Relaxed structures: Ca2Rh4NiB4

In Ca2Rh4NiB4, one Rh atom in 12 (site 1 of 2) was replaced by Co, Cu or Au. All runs used one cell of 33 atoms, in which the atoms and the lattice relaxed.

Ca2Rh4NiB4 (Fmmm), relaxed in r2SCAN:
{"group": "Fmmm", "cell": {"a": 5.481, "b": 9.314, "c": 11.227}, "sites": [["B", "16m", 0, 0.1553, 0.1295], ["Ca", "8i", 0, 0, 0.3596], ["Ni", "4a", 0, 0, 0], ["Rh", "8e", 0.25, 0.25, 0], ["Rh", "8f", 0.25, 0.25, 0.25]]}

Ca2Rh4NiB4 (Fmmm), relaxed in PBEsol:
{"group": "Fmmm", "cell": {"a": 5.447, "b": 9.261, "c": 11.168}, "sites": [["B", "16m", 0, 0.154, 0.13], ["Ca", "8i", 0, 0, 0.3602], ["Ni", "4a", 0, 0, 0], ["Rh", "8e", 0.25, 0.25, 0], ["Rh", "8f", 0.25, 0.25, 0.25]]}

Ca2Rh4NiB4 (Fmmm), relaxed in HSE06:
{"group": "Fmmm", "cell": {"a": 5.482, "b": 9.295, "c": 11.185}, "sites": [["B", "16m", 0, 0.1579, 0.1285], ["Ca", "8i", 0, 0, 0.3591], ["Ni", "4a", 0, 0, 0], ["Rh", "8e", 0.25, 0.25, 0], ["Rh", "8f", 0.25, 0.25, 0.25]]}

Co substituting for Rh (site 1 of 2) in Ca2Rh4NiB4 (Fmmm), 1 in 12, relaxed in r2SCAN:
{"group": "C2/m", "cell": {"a": 9.317, "b": 11.183, "c": 9.398, "beta": 119.44}, "sites": [["B", "8j", 0.0095, 0.1251, 0.339], ["B", "8j", 0.1552, 0.3703, 0], ["B", "8j", 0.1787, 0.3703, 0.6661], ["Ca", "4g", 0, 0.1406, 0], ["Ca", "8j", 0.1661, 0.3592, 0.3339], ["Co", "2c", 0, 0, 0.5], ["Ni", "2b", 0, 0.5, 0], ["Ni", "4i", 0.1674, 0, 0.3378], ["Rh", "2d", 0, 0.5, 0.5], ["Rh", "4h", 0, 0.2483, 0.5], ["Rh", "4i", 0.1669, 0, 0.8286], ["Rh", "4i", 0.1682, 0.5, 0.8343], ["Rh", "8j", 0.1671, 0.2496, 0.8326]]}

Co substituting for Rh (site 1 of 2) in Ca2Rh4NiB4 (Fmmm), 1 in 12, relaxed in PBEsol:
{"group": "C2/m", "cell": {"a": 9.265, "b": 11.124, "c": 9.343, "beta": 119.48}, "sites": [["B", "8j", 0.0106, 0.1257, 0.3387], ["B", "8j", 0.1539, 0.3698, 0], ["B", "8j", 0.1799, 0.3699, 0.6662], ["Ca", "4g", 0, 0.1399, 0], ["Ca", "8j", 0.1664, 0.3599, 0.3339], ["Co", "2c", 0, 0, 0.5], ["Ni", "2b", 0, 0.5, 0], ["Ni", "4i", 0.1672, 0, 0.3374], ["Rh", "2d", 0, 0.5, 0.5], ["Rh", "4h", 0, 0.2485, 0.5], ["Rh", "4i", 0.1669, 0, 0.8289], ["Rh", "4i", 0.168, 0.5, 0.8343], ["Rh", "8j", 0.1669, 0.2495, 0.8326]]}

Co substituting for Rh (site 1 of 2) in Ca2Rh4NiB4 (Fmmm), 1 in 12, relaxed in HSE06:
{"group": "C2/m", "cell": {"a": 9.295, "b": 11.143, "c": 9.393, "beta": 119.37}, "sites": [["B", "8j", 0.0071, 0.1243, 0.339], ["B", "8j", 0.158, 0.3713, 0], ["B", "8j", 0.1762, 0.3713, 0.666], ["Ca", "4g", 0, 0.1411, 0], ["Ca", "8j", 0.1661, 0.3587, 0.3339], ["Co", "2c", 0, 0, 0.5], ["Ni", "2b", 0, 0.5, 0], ["Ni", "4i", 0.1672, 0, 0.338], ["Rh", "2d", 0, 0.5, 0.5], ["Rh", "4h", 0, 0.2482, 0.5], ["Rh", "4i", 0.1668, 0, 0.8286], ["Rh", "4i", 0.1683, 0.5, 0.8342], ["Rh", "8j", 0.1672, 0.2496, 0.8327]]}

Cu substituting for Rh (site 1 of 2) in Ca2Rh4NiB4 (Fmmm), 1 in 12, relaxed in r2SCAN:
{"group": "C2/m", "cell": {"a": 9.46, "b": 11.141, "c": 9.397, "beta": 119.89}, "sites": [["B", "8j", 0.0119, 0.1298, 0.3324], ["B", "8j", 0.1541, 0.3701, 0.0003], ["B", "8j", 0.1817, 0.3699, 0.6667], ["Ca", "4g", 0, 0.1406, 0], ["Ca", "8j", 0.1686, 0.3576, 0.3312], ["Cu", "2d", 0, 0.5, 0.5], ["Ni", "2b", 0, 0.5, 0], ["Ni", "4i", 0.1673, 0, 0.3346], ["Rh", "2c", 0, 0, 0.5], ["Rh", "4h", 0, 0.2539, 0.5], ["Rh", "4i", 0.161, 0.5, 0.825], ["Rh", "4i", 0.1691, 0, 0.8355], ["Rh", "8j", 0.1657, 0.2507, 0.8328]]}

Cu substituting for Rh (site 1 of 2) in Ca2Rh4NiB4 (Fmmm), 1 in 12, relaxed in PBEsol:
{"group": "C2/m", "cell": {"a": 9.4, "b": 11.084, "c": 9.345, "beta": 119.93}, "sites": [["B", "8j", 0.0133, 0.1303, 0.3327], ["B", "8j", 0.1529, 0.3697, 0.0003], ["B", "8j", 0.183, 0.3694, 0.6669], ["Ca", "4g", 0, 0.14, 0], ["Ca", "8j", 0.1685, 0.3582, 0.3312], ["Cu", "2d", 0, 0.5, 0.5], ["Ni", "2b", 0, 0.5, 0], ["Ni", "4i", 0.1673, 0, 0.3347], ["Rh", "2c", 0, 0, 0.5], ["Rh", "4h", 0, 0.2537, 0.5], ["Rh", "4i", 0.1613, 0.5, 0.8253], ["Rh", "4i", 0.1688, 0, 0.8354], ["Rh", "8j", 0.1658, 0.2506, 0.8328]]}

Cu substituting for Rh (site 1 of 2) in Ca2Rh4NiB4 (Fmmm), 1 in 12, relaxed in HSE06:
{"group": "C2/m", "cell": {"a": 9.457, "b": 11.094, "c": 9.366, "beta": 119.57}, "sites": [["B", "8j", 0.0093, 0.3713, 0.8315], ["B", "8j", 0.1565, 0.1291, 0.5007], ["B", "8j", 0.1803, 0.1303, 0.1673], ["Ca", "4h", 0, 0.3591, 0.5], ["Ca", "8j", 0.1684, 0.1431, 0.831], ["Cu", "2a", 0, 0, 0], ["Ni", "2c", 0, 0, 0.5], ["Ni", "4i", 0.1666, 0.5, 0.8334], ["Rh", "2b", 0, 0.5, 0], ["Rh", "4g", 0, 0.2461, 0], ["Rh", "4i", 0.1611, 0, 0.3252], ["Rh", "4i", 0.1698, 0.5, 0.3355], ["Rh", "8j", 0.1656, 0.2493, 0.3328]]}

Au substituting for Rh (site 1 of 2) in Ca2Rh4NiB4 (Fmmm), 1 in 12, relaxed in r2SCAN:
{"group": "C2/m", "cell": {"a": 9.479, "b": 11.173, "c": 9.454, "beta": 119.81}, "sites": [["Au", "2a", 0, 0, 0], ["B", "8j", 0.0109, 0.3703, 0.8322], ["B", "8j", 0.1541, 0.1296, 0.5004], ["B", "8j", 0.19, 0.1339, 0.1746], ["Ca", "4h", 0, 0.3593, 0.5], ["Ca", "8j", 0.1679, 0.1426, 0.8295], ["Ni", "2c", 0, 0, 0.5], ["Ni", "4i", 0.164, 0.5, 0.831], ["Rh", "2b", 0, 0.5, 0], ["Rh", "4g", 0, 0.2483, 0], ["Rh", "4i", 0.1659, 0, 0.3317], ["Rh", "4i", 0.1683, 0.5, 0.3343], ["Rh", "8j", 0.1667, 0.2499, 0.3338]]}

Au substituting for Rh (site 1 of 2) in Ca2Rh4NiB4 (Fmmm), 1 in 12, relaxed in PBEsol:
{"group": "C2/m", "cell": {"a": 9.419, "b": 11.115, "c": 9.4, "beta": 119.85}, "sites": [["Au", "2a", 0, 0, 0], ["B", "8j", 0.0125, 0.3698, 0.8325], ["B", "8j", 0.153, 0.13, 0.5004], ["B", "8j", 0.1912, 0.1344, 0.1744], ["Ca", "4h", 0, 0.3599, 0.5], ["Ca", "8j", 0.1679, 0.142, 0.8294], ["Ni", "2c", 0, 0, 0.5], ["Ni", "4i", 0.1642, 0.5, 0.8313], ["Rh", "2b", 0, 0.5, 0], ["Rh", "4g", 0, 0.2483, 0], ["Rh", "4i", 0.1661, 0, 0.3317], ["Rh", "4i", 0.1681, 0.5, 0.3343], ["Rh", "8j", 0.1666, 0.25, 0.3338]]}

Au substituting for Rh (site 1 of 2) in Ca2Rh4NiB4 (Fmmm), 1 in 12, relaxed in HSE06:
{"group": "C2/m", "cell": {"a": 9.483, "b": 11.121, "c": 9.429, "beta": 119.58}, "sites": [["Au", "2a", 0, 0, 0], ["B", "8j", 0.0081, 0.3714, 0.8316], ["B", "8j", 0.1567, 0.1287, 0.5007], ["B", "8j", 0.1877, 0.1334, 0.1746], ["Ca", "4h", 0, 0.3589, 0.5], ["Ca", "8j", 0.1679, 0.1434, 0.829], ["Ni", "2c", 0, 0, 0.5], ["Ni", "4i", 0.1637, 0.5, 0.8305], ["Rh", "2b", 0, 0.5, 0], ["Rh", "4g", 0, 0.2483, 0], ["Rh", "4i", 0.1655, 0, 0.3314], ["Rh", "4i", 0.1687, 0.5, 0.3346], ["Rh", "8j", 0.1666, 0.2498, 0.3338]]}
